Relaxed structures from a DFT study of an adlayer of CN on Mo/N-terminated β-Mo2N(001)

They can include metastable forms and reference structures, such as a clean host or a free molecule. Learned potentials proposed many of the starting structures, and made any amorphous part.

A slab (C4Mo72N40), relaxed in rev-vdW-DF2 with the first 72 atoms held:
116
Lattice="12.0037 0 0 -3.0009 9.0027 0 0 0 27.5" pbc="T T F"
Mo 1.511 1.5 6
Mo 7.512 1.5 6
Mo -1.49 4.501 6
Mo 4.511 4.501 6
Mo 1.51 7.502 6
Mo 7.512 7.502 6
N 0.01 0 6.094
N 6.012 0 6.094
N 3.011 3.001 6.094
N 9.013 3.001 6.094
N 0.01 6.002 6.094
N 6.012 6.002 6.094
Mo 4.511 1.5 6.189
Mo 10.513 1.5 6.189
Mo 1.511 4.501 6.189
Mo 7.512 4.501 6.189
Mo -1.49 7.502 6.189
Mo 4.511 7.502 6.189
Mo 3.011 0 7.997
Mo 9.013 0 7.997
Mo 0.01 3.001 7.997
Mo 6.012 3.001 7.997
Mo 3.011 6.002 7.997
Mo 9.013 6.002 7.997
N 1.511 1.5 8.091
N 7.512 1.5 8.091
N -1.49 4.501 8.091
N 4.511 4.501 8.091
N 1.51 7.502 8.091
N 7.512 7.502 8.091
Mo 0.01 0 8.185
Mo 6.012 0 8.185
Mo 3.011 3.001 8.185
Mo 9.013 3.001 8.185
Mo 0.01 6.002 8.185
Mo 6.012 6.002 8.185
Mo 4.511 1.5 9.993
Mo 10.513 1.5 9.993
Mo 1.511 4.501 9.993
Mo 7.512 4.501 9.993
Mo -1.49 7.502 9.993
Mo 4.511 7.502 9.993
N 3.011 0 10.088
N 9.013 0 10.088
N 0.01 3.001 10.088
N 6.012 3.001 10.088
N 3.011 6.002 10.088
N 9.013 6.002 10.088
Mo 1.511 1.5 10.182
Mo 7.512 1.5 10.182
Mo -1.49 4.501 10.182
Mo 4.511 4.501 10.182
Mo 1.51 7.502 10.182
Mo 7.512 7.502 10.182
Mo 0.01 0 11.99
Mo 6.012 0 11.99
Mo 3.011 3.001 11.99
Mo 9.013 3.001 11.99
Mo 0.01 6.002 11.99
Mo 6.012 6.002 11.99
N 4.511 1.5 12.084
N 10.513 1.5 12.084
N 1.511 4.501 12.084
N 7.512 4.501 12.084
N -1.49 7.502 12.084
N 4.511 7.502 12.084
Mo 3.011 0 12.178
Mo 9.013 0 12.178
Mo 0.01 3.001 12.178
Mo 6.012 3.001 12.178
Mo 3.011 6.002 12.178
Mo 9.013 6.002 12.178
N -0.004 0.021 14.027
N 5.99 0.025 14.014
Mo 7.503 1.506 14.049
Mo 1.494 1.509 14.121
N 3.016 3.011 14.059
N 9.024 3.029 14.07
N 0.001 6.003 14.109
N 6.001 6.007 14.084
Mo 1.523 7.542 14.076
Mo 7.51 7.523 14.104
Mo 4.502 1.5 14.229
Mo 10.495 1.532 14.206
Mo 1.434 4.436 14.219
Mo 4.514 4.482 14.237
Mo 7.455 4.46 14.19
Mo -1.433 7.567 14.193
Mo 4.572 7.573 14.178
Mo -1.501 4.538 14.286
Mo 6.125 3.07 16.021
Mo -0.066 8.833 16.032
Mo -2.92 8.878 16.032
Mo 5.915 8.931 15.99
N 7.54 1.53 16.093
Mo 0.119 3.042 16.065
Mo 2.892 3.068 16.112
Mo 8.926 3.147 16.118
Mo 5.9 5.945 16.129
Mo 3.042 5.995 16.13
N 1.567 7.546 16.138
Mo 3.169 8.906 16.064
N 1.515 1.422 16.225
Mo -0.041 5.977 16.186
Mo 8.981 6.051 16.179
N 7.448 7.562 16.199
N 4.503 4.372 16.391
N 10.519 4.443 16.453
C 1.516 4.766 17.113
C 7.487 4.782 17.118
C -1.675 7.434 17.099
C 4.464 7.239 17.163
N 1.504 3.597 17.65
N 7.493 3.603 17.637
N 4.562 8.442 17.61
N -0.529 7.462 17.684

A slab (C6Mo72N42), relaxed in rev-vdW-DF2 with the first 72 atoms held:
120
Lattice="12.0037 0 0 -3.0009 9.0027 0 0 0 27.5" pbc="T T F"
Mo 1.511 1.5 6
Mo 7.512 1.5 6
Mo -1.49 4.501 6
Mo 4.511 4.501 6
Mo 1.51 7.502 6
Mo 7.512 7.502 6
N 0.01 0 6.094
N 6.012 0 6.094
N 3.011 3.001 6.094
N 9.013 3.001 6.094
N 0.01 6.002 6.094
N 6.012 6.002 6.094
Mo 4.511 1.5 6.189
Mo 10.513 1.5 6.189
Mo 1.511 4.501 6.189
Mo 7.512 4.501 6.189
Mo -1.49 7.502 6.189
Mo 4.511 7.502 6.189
Mo 3.011 0 7.997
Mo 9.013 0 7.997
Mo 0.01 3.001 7.997
Mo 6.012 3.001 7.997
Mo 3.011 6.002 7.997
Mo 9.013 6.002 7.997
N 1.511 1.5 8.091
N 7.512 1.5 8.091
N -1.49 4.501 8.091
N 4.511 4.501 8.091
N 1.51 7.502 8.091
N 7.512 7.502 8.091
Mo 0.01 0 8.185
Mo 6.012 0 8.185
Mo 3.011 3.001 8.185
Mo 9.013 3.001 8.185
Mo 0.01 6.002 8.185
Mo 6.012 6.002 8.185
Mo 4.511 1.5 9.993
Mo 10.513 1.5 9.993
Mo 1.511 4.501 9.993
Mo 7.512 4.501 9.993
Mo -1.49 7.502 9.993
Mo 4.511 7.502 9.993
N 3.011 0 10.088
N 9.013 0 10.088
N 0.01 3.001 10.088
N 6.012 3.001 10.088
N 3.011 6.002 10.088
N 9.013 6.002 10.088
Mo 1.511 1.5 10.182
Mo 7.512 1.5 10.182
Mo -1.49 4.501 10.182
Mo 4.511 4.501 10.182
Mo 1.51 7.502 10.182
Mo 7.512 7.502 10.182
Mo 0.01 0 11.99
Mo 6.012 0 11.99
Mo 3.011 3.001 11.99
Mo 9.013 3.001 11.99
Mo 0.01 6.002 11.99
Mo 6.012 6.002 11.99
N 4.511 1.5 12.084
N 10.513 1.5 12.084
N 1.511 4.501 12.084
N 7.512 4.501 12.084
N -1.49 7.502 12.084
N 4.511 7.502 12.084
Mo 3.011 0 12.178
Mo 9.013 0 12.178
Mo 0.01 3.001 12.178
Mo 6.012 3.001 12.178
Mo 3.011 6.002 12.178
Mo 9.013 6.002 12.178
Mo 1.485 1.496 14.02
Mo 7.487 1.496 14.023
N 2.994 8.975 14.04
N 8.996 8.975 14.041
N 3.01 2.965 14.081
N 9.011 2.965 14.081
N 0.006 5.984 14.106
N 6.006 5.985 14.107
Mo 4.549 1.476 14.228
Mo 10.549 1.475 14.229
Mo 1.439 4.446 14.175
Mo 7.441 4.447 14.174
Mo 4.451 4.489 14.215
Mo 10.453 4.488 14.216
Mo -1.496 7.464 14.168
Mo 1.549 7.48 14.247
Mo 4.506 7.465 14.167
Mo 7.55 7.482 14.247
N 1.508 1.496 16.06
N 7.51 1.497 16.062
Mo 0.235 3.13 16.079
Mo 6.237 3.131 16.081
Mo 0.086 6.041 16.147
Mo 6.092 6.041 16.147
Mo -2.79 8.829 16.138
Mo 3.212 8.831 16.137
Mo 2.988 3.11 16.167
Mo 8.99 3.11 16.168
Mo 3.046 5.98 16.172
Mo 9.049 5.98 16.172
Mo -0.081 8.915 16.167
Mo 5.92 8.916 16.168
C 4.53 1.479 16.343
C 10.531 1.479 16.343
N -1.408 4.463 16.332
N 4.593 4.464 16.331
N 1.544 7.562 16.388
N 7.545 7.562 16.389
C 1.549 4.759 17.161
C 7.55 4.76 17.161
C -1.51 7.231 17.172
C 4.492 7.231 17.169
N 3.955 1.486 17.491
N 9.957 1.486 17.491
N 1.539 3.573 17.673
N 7.542 3.574 17.675
N -1.507 8.406 17.721
N 4.493 8.405 17.72

A slab (C6Mo72N42), relaxed in rev-vdW-DF2 with the first 72 atoms held:
120
Lattice="12.0037 0 0 -3.0009 9.0027 0 0 0 27.5" pbc="T T F"
Mo 1.511 1.5 6
Mo 7.512 1.5 6
Mo -1.49 4.501 6
Mo 4.511 4.501 6
Mo 1.51 7.502 6
Mo 7.512 7.502 6
N 0.01 0 6.094
N 6.012 0 6.094
N 3.011 3.001 6.094
N 9.013 3.001 6.094
N 0.01 6.002 6.094
N 6.012 6.002 6.094
Mo 4.511 1.5 6.189
Mo 10.513 1.5 6.189
Mo 1.511 4.501 6.189
Mo 7.512 4.501 6.189
Mo -1.49 7.502 6.189
Mo 4.511 7.502 6.189
Mo 3.011 0 7.997
Mo 9.013 0 7.997
Mo 0.01 3.001 7.997
Mo 6.012 3.001 7.997
Mo 3.011 6.002 7.997
Mo 9.013 6.002 7.997
N 1.511 1.5 8.091
N 7.512 1.5 8.091
N -1.49 4.501 8.091
N 4.511 4.501 8.091
N 1.51 7.502 8.091
N 7.512 7.502 8.091
Mo 0.01 0 8.185
Mo 6.012 0 8.185
Mo 3.011 3.001 8.185
Mo 9.013 3.001 8.185
Mo 0.01 6.002 8.185
Mo 6.012 6.002 8.185
Mo 4.511 1.5 9.993
Mo 10.513 1.5 9.993
Mo 1.511 4.501 9.993
Mo 7.512 4.501 9.993
Mo -1.49 7.502 9.993
Mo 4.511 7.502 9.993
N 3.011 0 10.088
N 9.013 0 10.088
N 0.01 3.001 10.088
N 6.012 3.001 10.088
N 3.011 6.002 10.088
N 9.013 6.002 10.088
Mo 1.511 1.5 10.182
Mo 7.512 1.5 10.182
Mo -1.49 4.501 10.182
Mo 4.511 4.501 10.182
Mo 1.51 7.502 10.182
Mo 7.512 7.502 10.182
Mo 0.01 0 11.99
Mo 6.012 0 11.99
Mo 3.011 3.001 11.99
Mo 9.013 3.001 11.99
Mo 0.01 6.002 11.99
Mo 6.012 6.002 11.99
N 4.511 1.5 12.084
N 10.513 1.5 12.084
N 1.511 4.501 12.084
N 7.512 4.501 12.084
N -1.49 7.502 12.084
N 4.511 7.502 12.084
Mo 3.011 0 12.178
Mo 9.013 0 12.178
Mo 0.01 3.001 12.178
Mo 6.012 3.001 12.178
Mo 3.011 6.002 12.178
Mo 9.013 6.002 12.178
Mo 1.533 1.476 13.94
Mo 7.535 1.476 13.941
N 0.014 0.007 14.116
N 6.016 0.007 14.116
N 2.996 3.003 14.084
N 8.998 3.003 14.084
N 0.021 6.003 14.075
N 6.023 6.003 14.075
Mo 4.535 1.559 14.206
Mo 10.537 1.559 14.206
Mo 1.456 4.477 14.2
Mo 4.465 4.484 14.221
Mo 7.457 4.477 14.2
Mo 10.467 4.484 14.221
Mo -1.461 7.544 14.197
Mo 1.601 7.455 14.236
Mo 4.54 7.544 14.197
Mo 7.603 7.455 14.236
N 1.53 1.529 15.955
N 7.532 1.529 15.955
Mo 0.157 3.07 15.96
Mo 6.159 3.07 15.96
Mo 3.025 3.111 16.13
Mo 9.027 3.111 16.13
Mo -0.156 6.142 16.07
Mo 5.845 6.142 16.07
Mo -0.102 8.988 16.074
Mo 5.899 8.988 16.074
Mo 3.016 5.973 16.192
Mo 9.018 5.974 16.192
Mo 2.81 8.987 16.16
Mo 8.811 8.987 16.16
N -1.357 4.487 16.334
N 4.645 4.486 16.334
N 1.439 7.439 16.37
N 7.44 7.439 16.37
C -1.6 7.443 17.077
C 4.401 7.443 17.077
C 4.648 1.311 17.315
C 10.65 1.311 17.315
C 1.931 4.708 17.476
C 7.933 4.708 17.476
N 1.347 3.669 17.744
N 7.35 3.669 17.744
N -1.576 8.569 17.673
N 4.426 8.569 17.673
N 3.82 1.994 17.874
N 9.823 1.995 17.874

A slab (C6Mo72N42), relaxed in rev-vdW-DF2 with the first 72 atoms held:
120
Lattice="12.0037 0 0 -3.0009 9.0027 0 0 0 27.5" pbc="T T F"
Mo 1.511 1.5 6
Mo 7.512 1.5 6
Mo -1.49 4.501 6
Mo 4.511 4.501 6
Mo 1.51 7.502 6
Mo 7.512 7.502 6
N 0.01 0 6.094
N 6.012 0 6.094
N 3.011 3.001 6.094
N 9.013 3.001 6.094
N 0.01 6.002 6.094
N 6.012 6.002 6.094
Mo 4.511 1.5 6.189
Mo 10.513 1.5 6.189
Mo 1.511 4.501 6.189
Mo 7.512 4.501 6.189
Mo -1.49 7.502 6.189
Mo 4.511 7.502 6.189
Mo 3.011 0 7.997
Mo 9.013 0 7.997
Mo 0.01 3.001 7.997
Mo 6.012 3.001 7.997
Mo 3.011 6.002 7.997
Mo 9.013 6.002 7.997
N 1.511 1.5 8.091
N 7.512 1.5 8.091
N -1.49 4.501 8.091
N 4.511 4.501 8.091
N 1.51 7.502 8.091
N 7.512 7.502 8.091
Mo 0.01 0 8.185
Mo 6.012 0 8.185
Mo 3.011 3.001 8.185
Mo 9.013 3.001 8.185
Mo 0.01 6.002 8.185
Mo 6.012 6.002 8.185
Mo 4.511 1.5 9.993
Mo 10.513 1.5 9.993
Mo 1.511 4.501 9.993
Mo 7.512 4.501 9.993
Mo -1.49 7.502 9.993
Mo 4.511 7.502 9.993
N 3.011 0 10.088
N 9.013 0 10.088
N 0.01 3.001 10.088
N 6.012 3.001 10.088
N 3.011 6.002 10.088
N 9.013 6.002 10.088
Mo 1.511 1.5 10.182
Mo 7.512 1.5 10.182
Mo -1.49 4.501 10.182
Mo 4.511 4.501 10.182
Mo 1.51 7.502 10.182
Mo 7.512 7.502 10.182
Mo 0.01 0 11.99
Mo 6.012 0 11.99
Mo 3.011 3.001 11.99
Mo 9.013 3.001 11.99
Mo 0.01 6.002 11.99
Mo 6.012 6.002 11.99
N 4.511 1.5 12.084
N 10.513 1.5 12.084
N 1.511 4.501 12.084
N 7.512 4.501 12.084
N -1.49 7.502 12.084
N 4.511 7.502 12.084
Mo 3.011 0 12.178
Mo 9.013 0 12.178
Mo 0.01 3.001 12.178
Mo 6.012 3.001 12.178
Mo 3.011 6.002 12.178
Mo 9.013 6.002 12.178
N -0.013 0.06 14.05
N 5.998 0.046 14.054
Mo 7.525 1.5 14.082
N 3.01 3.038 14.054
N 9.006 3.055 14.062
N -0.01 6.025 14.108
N 6.003 6.027 14.085
Mo 1.547 7.547 14.107
Mo 7.549 7.52 14.077
Mo 1.501 1.514 14.151
Mo 4.458 1.525 14.212
Mo 10.479 1.584 14.221
Mo 1.508 4.525 14.196
Mo 7.518 4.555 14.171
Mo -1.417 7.561 14.17
Mo 4.584 7.564 14.162
Mo 4.492 4.52 14.252
Mo 10.478 4.555 14.297
N 7.58 1.53 16.124
Mo 5.841 5.918 16.119
Mo 3.01 5.997 16.139
Mo -0.118 8.784 16.138
Mo -2.904 8.862 16.079
Mo 3.099 8.943 16.148
Mo 5.808 8.86 16.081
N 1.539 1.423 16.247
Mo 0.099 3.076 16.232
Mo 2.777 3.114 16.165
Mo 6.096 3.069 16.193
Mo 8.829 3.192 16.155
Mo -0.033 5.915 16.171
Mo 8.968 6.078 16.17
N 1.547 7.521 16.168
N 7.439 7.556 16.161
C 4.488 1.504 16.334
C 10.52 1.514 16.318
N 4.451 4.381 16.406
N 10.48 4.474 16.455
C 7.461 4.806 17.119
C -1.681 7.415 17.107
C 1.55 4.772 17.192
C 4.484 7.249 17.155
N 5.089 1.495 17.48
N 10.996 1.474 17.502
N 7.528 3.658 17.715
N -0.539 7.359 17.702
N 4.505 8.433 17.671
N 1.553 3.624 17.78

A slab (C6Mo72N42), relaxed in rev-vdW-DF2 with the first 72 atoms held:
120
Lattice="12.0037 0 0 -3.0009 9.0027 0 0 0 27.5" pbc="T T F"
Mo 1.511 1.5 6
Mo 7.512 1.5 6
Mo -1.49 4.501 6
Mo 4.511 4.501 6
Mo 1.51 7.502 6
Mo 7.512 7.502 6
N 0.01 0 6.094
N 6.012 0 6.094
N 3.011 3.001 6.094
N 9.013 3.001 6.094
N 0.01 6.002 6.094
N 6.012 6.002 6.094
Mo 4.511 1.5 6.189
Mo 10.513 1.5 6.189
Mo 1.511 4.501 6.189
Mo 7.512 4.501 6.189
Mo -1.49 7.502 6.189
Mo 4.511 7.502 6.189
Mo 3.011 0 7.997
Mo 9.013 0 7.997
Mo 0.01 3.001 7.997
Mo 6.012 3.001 7.997
Mo 3.011 6.002 7.997
Mo 9.013 6.002 7.997
N 1.511 1.5 8.091
N 7.512 1.5 8.091
N -1.49 4.501 8.091
N 4.511 4.501 8.091
N 1.51 7.502 8.091
N 7.512 7.502 8.091
Mo 0.01 0 8.185
Mo 6.012 0 8.185
Mo 3.011 3.001 8.185
Mo 9.013 3.001 8.185
Mo 0.01 6.002 8.185
Mo 6.012 6.002 8.185
Mo 4.511 1.5 9.993
Mo 10.513 1.5 9.993
Mo 1.511 4.501 9.993
Mo 7.512 4.501 9.993
Mo -1.49 7.502 9.993
Mo 4.511 7.502 9.993
N 3.011 0 10.088
N 9.013 0 10.088
N 0.01 3.001 10.088
N 6.012 3.001 10.088
N 3.011 6.002 10.088
N 9.013 6.002 10.088
Mo 1.511 1.5 10.182
Mo 7.512 1.5 10.182
Mo -1.49 4.501 10.182
Mo 4.511 4.501 10.182
Mo 1.51 7.502 10.182
Mo 7.512 7.502 10.182
Mo 0.01 0 11.99
Mo 6.012 0 11.99
Mo 3.011 3.001 11.99
Mo 9.013 3.001 11.99
Mo 0.01 6.002 11.99
Mo 6.012 6.002 11.99
N 4.511 1.5 12.084
N 10.513 1.5 12.084
N 1.511 4.501 12.084
N 7.512 4.501 12.084
N -1.49 7.502 12.084
N 4.511 7.502 12.084
Mo 3.011 0 12.178
Mo 9.013 0 12.178
Mo 0.01 3.001 12.178
Mo 6.012 3.001 12.178
Mo 3.011 6.002 12.178
Mo 9.013 6.002 12.178
Mo 1.516 1.49 13.92
Mo 7.475 1.494 13.927
N 0.01 0 14.082
N 2.999 2.982 14.119
N 9.003 2.988 14.136
N 0.005 5.987 14.087
N 5.996 5.997 14.087
N 3.015 9.001 14.089
Mo 10.439 1.404 14.193
Mo 4.478 1.463 14.198
Mo 1.514 4.487 14.193
Mo 4.436 4.525 14.245
Mo 7.478 4.457 14.211
Mo -1.45 7.498 14.167
Mo 1.56 7.495 14.204
Mo 4.473 7.451 14.171
Mo 7.573 7.49 14.222
Mo 10.437 4.524 14.257
N 1.541 1.482 15.932
Mo 9.042 0.138 15.969
N 7.456 1.419 15.955
Mo -0.103 8.95 15.952
Mo 0.106 2.954 16.106
Mo 6.133 3.001 16.055
Mo 0.075 5.833 16.092
Mo 6.151 5.898 16.085
Mo 3.011 6.028 16.146
Mo 2.84 8.939 16.144
Mo 8.984 8.923 16.119
Mo 9.135 3.02 16.2
Mo 3.141 3.1 16.169
Mo 9.033 6.029 16.207
N 1.357 7.437 16.285
N -1.476 4.498 16.419
N 4.588 4.562 16.377
N 7.38 7.526 16.362
C 10.75 1.442 17.032
C 1.468 4.567 17.066
C 7.564 4.599 17.065
C 4.73 1.341 17.282
C -1.858 7.342 17.363
N 9.619 1.422 17.622
N 1.514 3.46 17.689
N 7.524 3.462 17.651
C 3.606 7.3 17.729
N -1.438 8.46 17.698
N 4.039 2.072 17.948
N 3.713 8.378 18.235

A slab (C8Mo72N44), relaxed in rev-vdW-DF2 with the first 72 atoms held:
124
Lattice="12.0037 0 0 -3.0009 9.0027 0 0 0 27.5" pbc="T T F"
Mo 1.511 1.5 6
Mo 7.512 1.5 6
Mo -1.49 4.501 6
Mo 4.511 4.501 6
Mo 1.51 7.502 6
Mo 7.512 7.502 6
N 0.01 0 6.094
N 6.012 0 6.094
N 3.011 3.001 6.094
N 9.013 3.001 6.094
N 0.01 6.002 6.094
N 6.012 6.002 6.094
Mo 4.511 1.5 6.189
Mo 10.513 1.5 6.189
Mo 1.511 4.501 6.189
Mo 7.512 4.501 6.189
Mo -1.49 7.502 6.189
Mo 4.511 7.502 6.189
Mo 3.011 0 7.997
Mo 9.013 0 7.997
Mo 0.01 3.001 7.997
Mo 6.012 3.001 7.997
Mo 3.011 6.002 7.997
Mo 9.013 6.002 7.997
N 1.511 1.5 8.091
N 7.512 1.5 8.091
N -1.49 4.501 8.091
N 4.511 4.501 8.091
N 1.51 7.502 8.091
N 7.512 7.502 8.091
Mo 0.01 0 8.185
Mo 6.012 0 8.185
Mo 3.011 3.001 8.185
Mo 9.013 3.001 8.185
Mo 0.01 6.002 8.185
Mo 6.012 6.002 8.185
Mo 4.511 1.5 9.993
Mo 10.513 1.5 9.993
Mo 1.511 4.501 9.993
Mo 7.512 4.501 9.993
Mo -1.49 7.502 9.993
Mo 4.511 7.502 9.993
N 3.011 0 10.088
N 9.013 0 10.088
N 0.01 3.001 10.088
N 6.012 3.001 10.088
N 3.011 6.002 10.088
N 9.013 6.002 10.088
Mo 1.511 1.5 10.182
Mo 7.512 1.5 10.182
Mo -1.49 4.501 10.182
Mo 4.511 4.501 10.182
Mo 1.51 7.502 10.182
Mo 7.512 7.502 10.182
Mo 0.01 0 11.99
Mo 6.012 0 11.99
Mo 3.011 3.001 11.99
Mo 9.013 3.001 11.99
Mo 0.01 6.002 11.99
Mo 6.012 6.002 11.99
N 4.511 1.5 12.084
N 10.513 1.5 12.084
N 1.511 4.501 12.084
N 7.512 4.501 12.084
N -1.49 7.502 12.084
N 4.511 7.502 12.084
Mo 3.011 0 12.178
Mo 9.013 0 12.178
Mo 0.01 3.001 12.178
Mo 6.012 3.001 12.178
Mo 3.011 6.002 12.178
Mo 9.013 6.002 12.178
Mo 7.52 1.487 13.887
Mo 4.49 4.524 13.923
Mo 1.524 1.526 13.953
N 0.019 0.012 14.124
N 6.005 0 14.104
N 3.029 3.022 14.064
N 9.006 3.002 14.083
N 0.001 5.997 14.121
N 6.024 6.035 14.083
Mo 4.544 1.506 14.159
Mo 10.472 1.456 14.208
Mo 1.575 4.533 14.199
Mo 7.526 4.558 14.177
Mo -1.501 7.48 14.211
Mo 1.511 7.517 14.229
Mo 4.477 7.497 14.202
Mo 10.438 4.542 14.257
Mo 7.492 7.536 14.252
N 1.512 1.467 15.947
N 7.466 1.476 15.87
N 4.505 4.493 15.928
Mo 5.975 2.978 16.037
Mo 3.073 5.979 16.039
Mo 3.052 0.045 16.095
Mo 8.963 0.074 16.057
Mo 0.004 2.917 16.123
Mo 3.082 2.899 16.121
Mo 9.09 3.019 16.118
Mo 0.156 5.806 16.144
Mo 6.117 5.96 16.139
Mo 8.96 5.954 16.245
Mo 8.889 8.942 16.195
Mo 2.794 8.991 16.159
N -1.469 4.504 16.414
N 1.466 7.408 16.368
N 7.41 7.507 16.415
C -1.484 7.455 16.524
C 10.342 1.579 17.007
C 7.459 4.487 16.971
C 1.432 4.462 17.056
C 4.579 1.431 17.17
N -1.298 8.309 17.502
N 7.529 3.375 17.596
N 11.42 1.436 17.665
N 4.56 2.587 17.684
N 1.643 3.44 17.737
C 4.794 6.058 17.831
C 4.155 8.866 17.811
N 3.672 6.012 18.224
N 5.269 8.952 18.212
C 9.087 6.022 18.34
N 9.171 6.053 19.506

A slab (C8Mo72N44), relaxed in rev-vdW-DF2 with the first 72 atoms held:
124
Lattice="12.0037 0 0 -3.0009 9.0027 0 0 0 27.5" pbc="T T F"
Mo 1.511 1.5 6
Mo 7.512 1.5 6
Mo -1.49 4.501 6
Mo 4.511 4.501 6
Mo 1.51 7.502 6
Mo 7.512 7.502 6
N 0.01 0 6.094
N 6.012 0 6.094
N 3.011 3.001 6.094
N 9.013 3.001 6.094
N 0.01 6.002 6.094
N 6.012 6.002 6.094
Mo 4.511 1.5 6.189
Mo 10.513 1.5 6.189
Mo 1.511 4.501 6.189
Mo 7.512 4.501 6.189
Mo -1.49 7.502 6.189
Mo 4.511 7.502 6.189
Mo 3.011 0 7.997
Mo 9.013 0 7.997
Mo 0.01 3.001 7.997
Mo 6.012 3.001 7.997
Mo 3.011 6.002 7.997
Mo 9.013 6.002 7.997
N 1.511 1.5 8.091
N 7.512 1.5 8.091
N -1.49 4.501 8.091
N 4.511 4.501 8.091
N 1.51 7.502 8.091
N 7.512 7.502 8.091
Mo 0.01 0 8.185
Mo 6.012 0 8.185
Mo 3.011 3.001 8.185
Mo 9.013 3.001 8.185
Mo 0.01 6.002 8.185
Mo 6.012 6.002 8.185
Mo 4.511 1.5 9.993
Mo 10.513 1.5 9.993
Mo 1.511 4.501 9.993
Mo 7.512 4.501 9.993
Mo -1.49 7.502 9.993
Mo 4.511 7.502 9.993
N 3.011 0 10.088
N 9.013 0 10.088
N 0.01 3.001 10.088
N 6.012 3.001 10.088
N 3.011 6.002 10.088
N 9.013 6.002 10.088
Mo 1.511 1.5 10.182
Mo 7.512 1.5 10.182
Mo -1.49 4.501 10.182
Mo 4.511 4.501 10.182
Mo 1.51 7.502 10.182
Mo 7.512 7.502 10.182
Mo 0.01 0 11.99
Mo 6.012 0 11.99
Mo 3.011 3.001 11.99
Mo 9.013 3.001 11.99
Mo 0.01 6.002 11.99
Mo 6.012 6.002 11.99
N 4.511 1.5 12.084
N 10.513 1.5 12.084
N 1.511 4.501 12.084
N 7.512 4.501 12.084
N -1.49 7.502 12.084
N 4.511 7.502 12.084
Mo 3.011 0 12.179
Mo 9.013 0 12.179
Mo 0.01 3.001 12.179
Mo 6.012 3.001 12.179
Mo 3.011 6.002 12.179
Mo 9.013 6.002 12.179
Mo 1.49 1.518 13.924
Mo 7.491 1.518 13.924
Mo 1.545 7.514 13.963
Mo 7.546 7.514 13.963
N 0.023 0.015 14.055
N 6.025 0.015 14.056
N 3.016 3.016 14.104
N 9.018 3.017 14.104
N 0.008 5.996 14.137
N 6.01 5.996 14.137
Mo 4.522 1.545 14.201
Mo 10.525 1.545 14.201
Mo 1.554 4.55 14.19
Mo 7.556 4.551 14.189
Mo -1.525 7.445 14.187
Mo 4.476 7.445 14.187
Mo -1.496 4.504 14.253
Mo 4.506 4.504 14.253
N 1.548 1.474 15.922
N 7.55 1.474 15.923
Mo 3.077 0.03 16.033
Mo 9.079 0.03 16.033
Mo 2.925 6.016 16.044
Mo 8.927 6.016 16.045
N 1.493 7.466 15.959
N 7.495 7.467 15.959
Mo 0.064 2.942 16.1
Mo 6.065 2.941 16.1
Mo 2.985 8.99 16.107
Mo 8.987 8.99 16.106
Mo 3.148 2.963 16.173
Mo 9.15 2.963 16.173
Mo -0.168 5.99 16.199
Mo 5.834 5.99 16.2
N 4.47 4.489 16.405
N 10.471 4.489 16.406
C 4.568 1.576 17.062
C 10.571 1.576 17.062
C -1.274 7.462 17.178
C 4.729 7.463 17.179
N 4.511 0.444 17.643
N 10.513 0.445 17.643
N -1.528 8.543 17.719
N 4.474 8.543 17.72
C 1.307 3.047 17.823
C 7.308 3.048 17.823
C 1.212 5.843 17.831
C 7.214 5.843 17.832
N 2.333 5.954 18.216
N 8.335 5.955 18.217
N 2.386 2.929 18.314
N 8.387 2.929 18.313
